Relaxed point defects in Ti2GeSi3 (Pmmn)

Each is one defect in a periodic cell, named by the atoms that it adds and removes. Nearby atoms may have rearranged, and its site needn't be the most stable one. Unless it was free, the lattice is the bulk crystal's, which may come from another functional.

In in place of one Si atom (Ge16InSi47Ti32), relaxed in r2SCAN:
96
Lattice="7.1059 -7.164 0 0 -14.3279 0 0 -28.6558 -13.816" pbc="T T T"
Si 4.442 -43.88 -13.815
Si 0.888 -40.297 -13.811
Si 4.442 -40.297 -13.815
Si 0.888 -36.716 -13.813
Si 4.44 -36.716 -13.815
Si 0.888 -33.132 -13.813
Si 4.44 -33.133 -13.815
Si 0.888 -29.552 -13.811
Ti 4.444 -42.088 -11.827
Ti 0.888 -38.502 -11.821
Ti 4.441 -38.506 -11.821
Ti 0.888 -34.924 -11.822
Ti 4.439 -34.924 -11.827
Ti 0.888 -31.346 -11.821
Ti 4.441 -31.342 -11.821
Ti 0.888 -27.76 -11.821
Ge 6.217 -40.301 -11.173
Ge 2.666 -36.712 -11.173
Ge 6.216 -36.715 -11.166
Ge 2.666 -33.137 -11.173
Ge 6.216 -33.133 -11.166
Ge 2.667 -29.551 -11.166
Ge 6.217 -29.548 -11.173
Ge 2.667 -25.969 -11.166
Si 6.205 -38.52 -9.491
Si 2.664 -34.924 -9.478
Si 6.242 -34.924 -9.479
Si 2.677 -31.356 -9.491
Si 6.205 -31.329 -9.491
Si 2.641 -27.76 -9.479
Si 6.218 -27.76 -9.478
Si 2.677 -24.165 -9.491
Ti 0.888 -29.631 -8.961
Ti 0.888 -25.89 -8.961
Ti 4.438 -36.713 -8.898
Ti 0.888 -33.136 -8.896
Ti 4.438 -33.136 -8.898
Ti 4.444 -29.549 -8.898
Ti 4.444 -25.972 -8.898
Ti 0.888 -22.385 -8.896
Si 6.154 -33.069 -6.907
Si 4.441 -31.342 -6.911
Si 2.728 -29.616 -6.907
Si 6.222 -29.546 -6.909
In 0.888 -27.76 -6.917
Si 4.44 -27.76 -6.905
Si 6.222 -25.975 -6.909
Si 2.728 -25.905 -6.907
Si 0.888 -24.175 -6.913
Si 4.441 -24.178 -6.911
Si 6.154 -22.452 -6.907
Si 2.66 -22.382 -6.909
Si 0.888 -20.596 -6.912
Si 4.442 -20.596 -6.905
Si 2.66 -18.811 -6.909
Si 0.888 -17.018 -6.913
Ti 6.224 -27.76 -4.924
Ti 2.665 -24.174 -4.921
Ti 6.218 -24.182 -4.921
Ti 2.659 -20.596 -4.924
Ti 6.147 -20.596 -4.858
Ti 2.665 -17.018 -4.921
Ti 6.218 -17.01 -4.921
Ti 2.735 -13.432 -4.858
Si 4.457 -25.961 -4.324
Si 0.888 -22.387 -4.339
Si 4.425 -22.396 -4.324
Si 0.888 -18.805 -4.339
Si 4.425 -18.797 -4.324
Si 0.888 -15.21 -4.341
Si 4.457 -15.232 -4.324
Si 0.888 -11.654 -4.341
Ge 0.888 -20.596 -2.656
Ge 0.888 -17.01 -2.658
Ge 0.888 -9.855 -2.658
Ge 4.441 -24.178 -2.638
Ge 4.434 -20.596 -2.647
Ge 4.441 -17.014 -2.638
Ge 0.888 -13.432 -2.647
Ge 4.448 -13.432 -2.647
Ti 6.217 -22.389 -1.987
Ti 2.66 -18.804 -1.989
Ti 6.217 -18.803 -1.987
Ti 2.665 -15.226 -1.987
Ti 6.222 -15.225 -1.989
Ti 2.665 -11.639 -1.987
Ti 6.222 -11.64 -1.989
Ti 2.66 -8.061 -1.989
Si 6.218 -17.015 0.001
Si 2.666 -13.432 0
Si 6.219 -13.432 0.001
Si 2.664 -9.851 0.001
Si 6.218 -9.85 0.001
Si 2.663 -6.268 0.001
Si 6.216 -6.268 0
Si 2.664 -2.686 0.001

Pt in place of one Ti atom (Ge16PtSi48Ti31), relaxed in r2SCAN:
96
Lattice="7.1059 -7.164 0 0 -14.3279 0 0 -28.6558 -13.816" pbc="T T T"
Si 6.211 -45.663 -13.8
Si 4.444 -43.887 -13.802
Si 6.216 -42.088 -13.805
Si 4.444 -40.29 -13.802
Si 2.672 -38.499 -13.8
Si 6.211 -38.513 -13.8
Si 0.888 -36.709 -13.807
Si 4.439 -36.723 -13.802
Si 2.666 -34.924 -13.805
Si 0.888 -33.14 -13.807
Si 4.439 -33.126 -13.802
Si 2.672 -31.35 -13.8
Pt 0.888 -27.76 -12.516
Ti 4.433 -42.088 -11.807
Ti 0.888 -38.48 -11.804
Ti 4.441 -38.506 -11.791
Ti 0.888 -34.924 -11.805
Ti 4.449 -34.924 -11.807
Ti 0.888 -31.368 -11.804
Ti 4.441 -31.342 -11.791
Ge 6.204 -40.302 -11.14
Ge 2.678 -36.71 -11.14
Ge 6.295 -36.66 -11.13
Ge 6.295 -33.188 -11.13
Ge 2.678 -33.138 -11.14
Ge 2.588 -29.496 -11.13
Ge 6.204 -29.546 -11.14
Ge 2.588 -26.024 -11.13
Si 6.208 -38.501 -9.483
Si 2.669 -34.924 -9.455
Si 2.674 -31.337 -9.483
Si 6.208 -31.347 -9.483
Si 6.214 -27.76 -9.455
Si 2.674 -24.184 -9.483
Si 6.239 -34.924 -9.403
Si 2.643 -27.76 -9.403
Ti 4.436 -36.708 -8.858
Ti 0.888 -33.132 -8.876
Ti 4.436 -33.14 -8.858
Ti 4.447 -29.544 -8.858
Ti 4.447 -25.976 -8.858
Ti 0.888 -22.389 -8.876
Ti 0.888 -29.586 -8.838
Ti 0.888 -25.935 -8.838
Si 6.209 -33.138 -6.881
Si 4.441 -31.342 -6.897
Si 6.219 -29.557 -6.895
Si 2.674 -29.546 -6.881
Si 0.888 -27.76 -6.879
Si 4.447 -27.76 -6.883
Si 2.674 -25.974 -6.881
Si 6.219 -25.963 -6.895
Si 0.888 -24.188 -6.893
Si 4.441 -24.178 -6.897
Si 2.663 -22.393 -6.895
Si 6.209 -22.382 -6.881
Si 0.888 -20.596 -6.898
Si 4.436 -20.596 -6.883
Si 2.663 -18.799 -6.895
Si 0.888 -17.004 -6.893
Ti 6.222 -27.76 -4.913
Ti 2.664 -24.177 -4.909
Ti 6.218 -24.18 -4.909
Ti 2.661 -20.596 -4.913
Ti 6.216 -20.596 -4.9
Ti 2.664 -17.016 -4.909
Ti 6.218 -17.013 -4.909
Ti 2.667 -13.432 -4.9
Si 4.445 -25.967 -4.348
Si 0.888 -22.382 -4.347
Si 4.437 -22.389 -4.348
Si 0.888 -18.81 -4.347
Si 4.437 -18.803 -4.348
Si 0.888 -15.224 -4.339
Si 4.445 -15.225 -4.348
Si 0.888 -11.641 -4.339
Ge 4.441 -24.178 -2.658
Ge 0.888 -20.596 -2.65
Ge 4.428 -20.596 -2.668
Ge 0.888 -17.026 -2.67
Ge 4.441 -17.014 -2.658
Ge 4.455 -13.432 -2.668
Ge 0.888 -9.839 -2.67
Ge 0.888 -13.432 -2.648
Ti 6.206 -22.403 -2.015
Ti 2.664 -18.804 -1.991
Ti 6.206 -18.79 -2.015
Ti 2.677 -15.239 -2.015
Ti 6.218 -15.225 -1.991
Ti 2.677 -11.626 -2.015
Ti 6.218 -11.64 -1.991
Ti 2.664 -8.061 -1.991
Si 6.104 -20.596 -0.141
Si 0.888 -15.341 -0.119
Si 2.778 -13.432 -0.141
Si 0.888 -11.524 -0.119

Pt in place of one Ge atom (Ge15PtSi48Ti32), relaxed in r2SCAN:
96
Lattice="7.1059 -7.164 0 0 -14.3279 0 0 -28.6558 -13.816" pbc="T T T"
Si 6.218 -45.667 -13.814
Si 4.439 -43.882 -13.813
Si 6.216 -42.088 -13.81
Si 4.439 -40.294 -13.813
Si 2.664 -38.503 -13.814
Si 6.218 -38.509 -13.814
Si 0.888 -36.714 -13.812
Si 4.443 -36.718 -13.813
Si 2.666 -34.924 -13.81
Si 0.888 -33.135 -13.812
Si 4.443 -33.13 -13.813
Si 2.664 -31.345 -13.814
Ti 4.441 -42.088 -11.812
Ti 0.888 -38.499 -11.808
Ti 4.441 -38.506 -11.803
Ti 0.888 -34.924 -11.812
Ti 4.441 -34.924 -11.812
Ti 0.888 -31.349 -11.808
Ti 4.441 -31.342 -11.803
Ti 0.888 -27.76 -11.832
Ge 6.217 -40.298 -11.161
Ge 2.666 -36.714 -11.161
Ge 6.224 -36.712 -11.17
Ge 2.666 -33.134 -11.161
Ge 6.224 -33.137 -11.17
Ge 6.217 -29.55 -11.161
Ge 2.658 -29.548 -11.17
Ge 2.658 -25.973 -11.17
Si 6.22 -38.503 -9.477
Si 2.666 -34.924 -9.477
Si 6.218 -34.924 -9.473
Si 2.662 -31.339 -9.477
Si 6.22 -31.346 -9.477
Si 2.665 -27.76 -9.473
Si 6.216 -27.76 -9.477
Si 2.662 -24.182 -9.477
Ti 4.44 -36.719 -8.901
Ti 0.888 -33.133 -8.895
Ti 4.44 -33.13 -8.901
Ti 4.443 -29.555 -8.901
Ti 0.888 -29.548 -8.894
Ti 0.888 -25.972 -8.894
Ti 4.443 -25.966 -8.901
Ti 0.888 -22.388 -8.895
Si 6.213 -33.141 -6.901
Si 4.441 -31.342 -6.911
Si 6.221 -29.556 -6.91
Si 2.669 -29.543 -6.901
Si 0.888 -27.76 -6.879
Si 4.45 -27.76 -6.918
Si 2.669 -25.977 -6.901
Si 6.221 -25.964 -6.91
Si 0.888 -24.187 -6.907
Si 4.441 -24.178 -6.911
Si 2.662 -22.392 -6.91
Si 6.213 -22.379 -6.901
Si 0.888 -20.596 -6.915
Si 4.432 -20.596 -6.918
Si 2.662 -18.8 -6.91
Si 0.888 -17.005 -6.907
Ti 6.175 -20.596 -4.951
Ti 2.708 -13.432 -4.951
Ti 6.217 -27.76 -4.93
Ti 2.658 -24.183 -4.924
Ti 6.225 -24.174 -4.924
Ti 2.665 -20.596 -4.93
Ti 2.658 -17.01 -4.924
Ti 6.225 -17.019 -4.924
Si 4.443 -25.961 -4.335
Si 0.888 -22.383 -4.348
Si 4.439 -22.396 -4.335
Si 0.888 -18.81 -4.348
Si 4.439 -18.797 -4.335
Si 4.443 -15.232 -4.335
Si 0.888 -15.185 -4.224
Si 0.888 -11.68 -4.224
Ge 0.888 -20.596 -2.674
Ge 4.469 -20.596 -2.663
Ge 0.888 -17.039 -2.662
Pt 0.888 -13.432 -2.678
Ge 4.413 -13.432 -2.663
Ge 0.888 -9.826 -2.662
Ge 4.441 -24.178 -2.646
Ge 4.441 -17.014 -2.646
Ti 6.176 -22.441 -1.991
Ti 2.669 -18.817 -1.992
Ti 6.176 -18.752 -1.991
Ti 2.707 -15.277 -1.991
Ti 6.213 -15.212 -1.992
Ti 6.213 -11.653 -1.992
Ti 2.707 -11.588 -1.991
Ti 2.669 -8.048 -1.992
Si 6.235 -20.596 -0.054
Si 2.647 -13.432 -0.054
Si 0.888 -15.21 -0.045
Si 0.888 -11.655 -0.045

Pt in place of one Si atom (Ge16PtSi47Ti32), relaxed in r2SCAN:
96
Lattice="7.1059 -7.164 0 0 -14.3279 0 0 -28.6558 -13.816" pbc="T T T"
Si 4.443 -43.881 -13.813
Si 0.888 -40.306 -13.809
Si 4.443 -40.296 -13.813
Si 0.888 -36.727 -13.812
Si 4.44 -36.717 -13.813
Si 0.888 -33.121 -13.812
Si 4.44 -33.132 -13.813
Si 0.888 -29.542 -13.809
Ti 4.453 -42.088 -11.829
Ti 0.888 -38.511 -11.816
Ti 4.441 -38.506 -11.813
Ti 0.888 -34.924 -11.82
Ti 4.43 -34.924 -11.829
Ti 0.888 -31.338 -11.816
Ti 4.441 -31.342 -11.813
Ti 0.888 -27.76 -11.807
Ge 6.218 -40.297 -11.176
Ge 2.664 -36.716 -11.176
Ge 2.664 -33.133 -11.176
Ge 6.218 -29.552 -11.176
Ge 6.212 -36.686 -11.115
Ge 6.212 -33.162 -11.115
Ge 2.671 -29.522 -11.115
Ge 2.671 -25.998 -11.115
Si 6.201 -38.526 -9.489
Si 2.673 -34.924 -9.488
Si 2.681 -31.362 -9.489
Si 6.201 -31.322 -9.489
Si 6.209 -27.76 -9.488
Si 2.681 -24.158 -9.489
Si 6.291 -34.924 -9.297
Si 2.591 -27.76 -9.297
Ti 0.888 -29.665 -8.963
Ti 0.888 -25.855 -8.963
Ti 4.44 -36.71 -8.897
Ti 0.888 -33.144 -8.903
Ti 4.44 -33.138 -8.897
Ti 4.442 -29.546 -8.897
Ti 4.442 -25.974 -8.897
Ti 0.888 -22.377 -8.903
Pt 0.888 -27.76 -6.959
Si 6.243 -33.155 -6.908
Si 4.441 -31.342 -6.912
Si 2.64 -29.53 -6.908
Si 6.216 -29.55 -6.911
Si 4.44 -27.76 -6.896
Si 2.64 -25.991 -6.908
Si 6.216 -25.971 -6.911
Si 0.888 -24.169 -6.917
Si 4.441 -24.178 -6.912
Si 2.666 -22.386 -6.911
Si 6.243 -22.366 -6.908
Si 0.888 -20.596 -6.91
Si 4.442 -20.596 -6.896
Si 2.666 -18.807 -6.911
Si 0.888 -17.024 -6.917
Ti 6.225 -27.76 -4.915
Ti 2.665 -24.171 -4.922
Ti 6.217 -24.185 -4.922
Ti 2.658 -20.596 -4.915
Ti 6.144 -20.596 -4.866
Ti 2.665 -17.021 -4.922
Ti 6.217 -17.007 -4.922
Ti 2.739 -13.432 -4.866
Si 0.888 -15.196 -4.486
Si 0.888 -11.669 -4.486
Si 4.453 -25.964 -4.331
Si 0.888 -22.388 -4.333
Si 4.43 -22.393 -4.331
Si 0.888 -18.805 -4.333
Si 4.43 -18.8 -4.331
Si 4.453 -15.229 -4.331
Ge 0.888 -20.596 -2.652
Ge 0.888 -16.979 -2.699
Ge 0.888 -13.432 -2.734
Ge 0.888 -9.886 -2.699
Ge 4.441 -24.178 -2.645
Ge 4.424 -20.596 -2.646
Ge 4.441 -17.014 -2.645
Ge 4.458 -13.432 -2.646
Ti 6.215 -22.384 -1.994
Ti 2.654 -18.798 -1.993
Ti 6.215 -18.809 -1.994
Ti 2.668 -15.22 -1.994
Ti 6.228 -15.231 -1.993
Ti 2.668 -11.645 -1.994
Ti 6.228 -11.634 -1.993
Ti 2.654 -8.067 -1.993
Si 2.664 -17.003 0.001
Si 6.218 -17.026 0.001
Si 2.666 -13.432 0
Si 6.223 -13.432 -0.001
Si 2.664 -9.862 0.001
Si 6.218 -9.839 0.001
Si 2.659 -6.268 -0.001
Si 6.217 -6.268 0

V in place of one Ti atom (Ge16Si48Ti31V), relaxed in r2SCAN:
96
Lattice="7.1059 -7.164 0 0 -14.3279 0 0 -28.6558 -13.816" pbc="T T T"
Si 6.218 -45.67 -13.814
Si 4.441 -43.879 -13.811
Si 2.664 -42.088 -13.814
Si 6.217 -42.088 -13.812
Si 4.438 -40.297 -13.813
Si 2.664 -38.506 -13.814
Si 6.217 -38.507 -13.812
Si 4.441 -36.715 -13.811
Si 2.666 -34.924 -13.812
Si 6.218 -34.924 -13.814
Si 0.888 -33.133 -13.813
Si 4.445 -33.133 -13.813
Si 2.666 -31.343 -13.812
Ti 4.437 -42.088 -11.815
Ti 0.888 -38.509 -11.819
Ti 4.437 -38.506 -11.815
Ti 0.888 -34.925 -11.819
Ti 4.446 -34.924 -11.815
Ti 0.888 -31.342 -11.819
Ti 4.446 -31.342 -11.815
Ti 0.888 -27.758 -11.819
Ge 6.216 -40.297 -11.16
Ge 2.667 -33.133 -11.16
Ge 6.228 -33.133 -11.163
Ge 2.654 -25.969 -11.163
Ge 2.662 -36.72 -11.148
Ge 6.22 -36.71 -11.148
Ge 6.22 -29.556 -11.148
Ge 2.662 -29.546 -11.148
Si 6.215 -38.507 -9.474
Si 2.667 -34.924 -9.474
Si 6.248 -34.903 -9.459
Si 6.248 -31.364 -9.459
Si 2.667 -31.343 -9.474
Si 6.215 -27.76 -9.474
Si 2.634 -27.739 -9.459
Si 2.634 -24.2 -9.459
Ti 4.441 -36.715 -8.893
Ti 0.888 -33.133 -8.894
Ti 4.45 -33.133 -8.891
Ti 4.441 -29.551 -8.893
Ti 0.888 -29.55 -8.891
Ti 4.433 -25.969 -8.891
Ti 0.888 -22.389 -8.891
V 0.888 -25.969 -8.819
Si 6.225 -33.133 -6.913
Si 4.443 -31.342 -6.916
Si 6.218 -29.553 -6.911
Si 2.664 -29.55 -6.911
Si 0.888 -27.752 -6.923
Si 4.439 -27.76 -6.916
Si 2.657 -25.969 -6.913
Si 6.216 -25.969 -6.912
Si 0.888 -24.186 -6.923
Si 4.439 -24.178 -6.916
Si 2.664 -22.389 -6.911
Si 6.218 -22.386 -6.911
Si 0.888 -20.596 -6.915
Si 4.443 -20.596 -6.916
Si 2.666 -18.805 -6.912
Si 0.888 -17.014 -6.915
Ti 6.216 -27.761 -4.933
Ti 2.663 -24.18 -4.94
Ti 6.216 -24.178 -4.933
Ti 2.666 -20.597 -4.933
Ti 6.22 -20.594 -4.94
Ti 2.666 -17.014 -4.933
Ti 6.22 -17.016 -4.94
Ti 2.663 -13.43 -4.94
Si 4.439 -25.969 -4.345
Si 0.888 -22.387 -4.346
Si 4.441 -22.387 -4.343
Si 0.888 -18.805 -4.346
Si 4.443 -18.805 -4.345
Si 0.888 -15.224 -4.346
Si 4.441 -15.223 -4.343
Si 0.888 -11.641 -4.344
Ge 4.441 -24.179 -2.659
Ge 0.888 -20.596 -2.66
Ge 4.441 -20.596 -2.659
Ge 0.888 -17.015 -2.66
Ge 4.441 -17.015 -2.659
Ge 0.888 -13.433 -2.66
Ge 4.441 -13.432 -2.659
Ge 0.888 -9.85 -2.66
Ti 6.218 -22.388 -1.994
Ti 2.666 -18.805 -1.992
Ti 6.218 -18.805 -1.995
Ti 2.664 -15.224 -1.994
Ti 6.218 -15.223 -1.994
Ti 2.664 -11.641 -1.995
Ti 6.216 -11.641 -1.992
Ti 2.664 -8.059 -1.994
Si 0.888 -11.641 -0.005
Si 0.888 -8.056 0.001
Si 0.888 -0.899 0.001

V in place of one Ge atom (Ge15Si48Ti32V, net moment 0.4 μB), relaxed in r2SCAN:
96
Lattice="7.1059 -7.164 0 0 -14.3279 0 0 -28.6558 -13.816" pbc="T T T"
Ti 0.888 -27.76 -11.851
Ti 4.435 -42.088 -11.843
Ti 0.888 -38.505 -11.835
Ti 4.441 -38.506 -11.832
Ti 0.888 -34.924 -11.826
Ti 4.447 -34.924 -11.843
Ti 0.888 -31.344 -11.835
Ti 4.441 -31.342 -11.832
Ge 6.216 -40.3 -11.162
Ge 2.666 -36.713 -11.162
Ge 6.221 -36.715 -11.158
Ge 2.666 -33.136 -11.162
Ge 6.221 -33.133 -11.158
Ge 2.662 -29.551 -11.158
Ge 6.216 -29.549 -11.162
Ge 2.662 -25.969 -11.158
Si 6.218 -38.506 -9.476
Si 2.666 -34.924 -9.474
Si 6.22 -34.924 -9.469
Si 2.665 -31.342 -9.476
Si 6.218 -31.342 -9.476
Si 2.662 -27.76 -9.469
Si 6.216 -27.76 -9.474
Si 2.665 -24.178 -9.476
Ti 4.444 -36.716 -8.891
Ti 0.888 -33.131 -8.893
Ti 4.444 -33.132 -8.891
Ti 4.438 -29.552 -8.891
Ti 0.888 -29.549 -8.893
Ti 0.888 -25.972 -8.893
Ti 4.438 -25.969 -8.891
Ti 0.888 -22.39 -8.893
Si 6.225 -33.139 -6.892
Si 4.441 -31.342 -6.907
Si 6.218 -29.557 -6.909
Si 2.658 -29.545 -6.892
Si 0.888 -27.76 -6.872
Si 4.441 -27.76 -6.912
Si 2.658 -25.975 -6.892
Si 6.218 -25.964 -6.909
Si 0.888 -24.191 -6.901
Si 4.441 -24.178 -6.907
Si 2.664 -22.393 -6.909
Si 6.225 -22.381 -6.892
Si 0.888 -20.596 -6.92
Si 4.442 -20.596 -6.912
Si 2.664 -18.8 -6.909
Si 0.888 -17.001 -6.901
Ti 6.216 -27.76 -4.942
Ti 2.649 -24.189 -4.924
Ti 6.233 -24.168 -4.924
Ti 2.666 -20.596 -4.942
Ti 6.209 -20.596 -4.905
Ti 2.649 -17.004 -4.924
Ti 6.233 -17.025 -4.924
Ti 2.673 -13.432 -4.905
Si 4.438 -25.957 -4.373
Si 0.888 -22.379 -4.393
Si 4.444 -22.4 -4.373
Si 0.888 -18.814 -4.393
Si 4.444 -18.793 -4.373
Si 4.438 -15.236 -4.373
Si 0.888 -15.068 -4.025
Si 0.888 -11.797 -4.025
Ge 4.441 -24.178 -2.685
Ge 0.888 -20.596 -2.69
Ge 4.468 -20.596 -2.709
Ge 0.888 -17.076 -2.693
Ge 4.441 -17.014 -2.685
Ge 4.415 -13.432 -2.709
Ge 0.888 -9.788 -2.693
V 0.888 -13.432 -2.076
Ti 6.182 -22.459 -2.042
Ti 2.674 -18.825 -2.01
Ti 6.182 -18.734 -2.042
Ti 2.7 -15.295 -2.042
Ti 6.208 -15.203 -2.01
Ti 6.208 -11.662 -2.01
Ti 2.7 -11.57 -2.042
Ti 2.674 -8.039 -2.01
Si 6.228 -20.596 -0.063
Si 0.888 -15.226 -0.061
Si 2.655 -13.432 -0.063
Si 0.888 -11.639 -0.061
Si 4.445 -18.806 -0.017
Si 2.665 -17.018 -0.016
Si 6.217 -17.01 -0.016
Si 4.437 -15.222 -0.017
Si 6.216 -13.432 -0.013
Si 4.437 -11.642 -0.017
Si 6.217 -9.854 -0.016
Si 2.665 -9.846 -0.016
Si 0.888 -8.056 -0.014
Si 4.445 -8.059 -0.017
Si 2.666 -6.268 -0.013
Si 0.888 -4.481 -0.014

V in place of one Si atom (Ge16Si47Ti32V, net moment 0.6 μB), relaxed in r2SCAN:
96
Lattice="7.1059 -7.164 0 0 -14.3279 0 0 -28.6558 -13.816" pbc="T T T"
Si 4.441 -40.297 -13.812
Si 0.888 -33.133 -13.806
Si 4.441 -33.133 -13.812
Ti 4.439 -42.089 -11.818
Ti 0.888 -38.508 -11.818
Ti 4.439 -38.506 -11.818
Ti 0.888 -34.926 -11.818
Ti 4.443 -34.925 -11.818
Ti 0.888 -31.341 -11.818
Ti 4.443 -31.342 -11.818
Ti 0.888 -27.758 -11.818
Ge 6.217 -40.297 -11.158
Ge 2.665 -36.715 -11.157
Ge 6.218 -36.715 -11.157
Ge 2.665 -33.133 -11.158
Ge 6.22 -33.133 -11.158
Ge 2.665 -29.551 -11.157
Ge 6.218 -29.551 -11.157
Ge 2.663 -25.969 -11.158
Si 6.217 -38.509 -9.472
Si 2.666 -34.922 -9.472
Si 6.221 -34.925 -9.473
Si 2.666 -31.345 -9.472
Si 6.221 -31.341 -9.473
Si 2.662 -27.762 -9.473
Si 6.217 -27.758 -9.472
Si 2.662 -24.177 -9.473
Ti 4.441 -36.715 -8.886
Ti 0.888 -33.133 -8.888
Ti 4.448 -33.133 -8.874
Ti 0.888 -29.554 -8.88
Ti 4.441 -29.551 -8.886
Ti 0.888 -25.969 -8.867
Ti 4.435 -25.969 -8.874
Ti 0.888 -22.385 -8.88
Si 6.217 -33.133 -6.85
Si 4.443 -31.34 -6.897
Si 2.667 -29.558 -6.897
Si 6.215 -29.545 -6.897
Si 0.888 -27.773 -6.857
Si 4.44 -27.762 -6.897
Si 2.665 -25.969 -6.85
Si 6.216 -25.969 -6.898
Si 0.888 -24.166 -6.857
Si 4.44 -24.176 -6.897
Si 2.667 -22.381 -6.897
Si 6.215 -22.394 -6.897
Si 0.888 -20.594 -6.896
Si 4.443 -20.598 -6.897
Si 2.666 -18.805 -6.898
Si 0.888 -17.017 -6.896
Ti 6.211 -27.741 -4.912
Ti 6.211 -24.198 -4.912
Ti 2.714 -24.093 -4.895
Ti 6.168 -20.681 -4.895
Ti 2.671 -20.577 -4.912
Ti 2.671 -17.034 -4.912
Ti 6.168 -16.929 -4.895
Ti 2.714 -13.518 -4.895
V 0.888 -11.641 -4.878
Si 4.406 -25.969 -4.285
Si 4.441 -22.387 -4.331
Si 0.888 -22.345 -4.3
Si 0.888 -18.805 -4.329
Si 4.477 -18.805 -4.285
Si 0.888 -15.265 -4.3
Si 4.441 -15.223 -4.331
Ge 0.888 -13.313 -2.88
Ge 0.888 -9.97 -2.88
Ge 4.444 -24.161 -2.631
Ge 0.888 -20.583 -2.63
Ge 4.438 -20.614 -2.631
Ge 0.888 -17.028 -2.63
Ge 4.438 -16.997 -2.631
Ge 4.444 -13.45 -2.631
Ti 6.239 -22.375 -1.999
Ti 2.668 -18.805 -1.982
Ti 6.205 -18.805 -2.002
Ti 2.644 -15.211 -1.999
Ti 6.239 -15.236 -1.999
Ti 2.677 -11.641 -2.002
Ti 6.215 -11.641 -1.982
Ti 2.644 -8.072 -1.999
Si 6.224 -20.591 -0.011
Si 6.224 -17.019 -0.011
Si 0.888 -15.21 -0.007
Si 4.441 -15.223 -0.001
Si 2.658 -13.427 -0.011
Si 6.219 -13.438 0.001
Si 0.888 -11.641 -0.026
Si 2.658 -9.855 -0.011
Si 6.219 -9.845 0.001
Si 0.888 -8.073 -0.007
Si 4.441 -8.059 -0.001
Si 2.663 -6.274 0.001
Si 2.663 -2.681 0.001
